Relaxed crystal structures

PrTiSbO6 (P312), relaxed in r2SCAN:
{"group": "P312", "cell": {"a": 5.219, "c": 5.13}, "sites": [["Pr", "1a", 0, 0, 0], ["Ti", "1d", "1/3", "2/3", 0.5], ["Sb", "1f", "2/3", "1/3", 0.5], ["O", "6l", 0.0019, 0.3736, 0.2872]]}
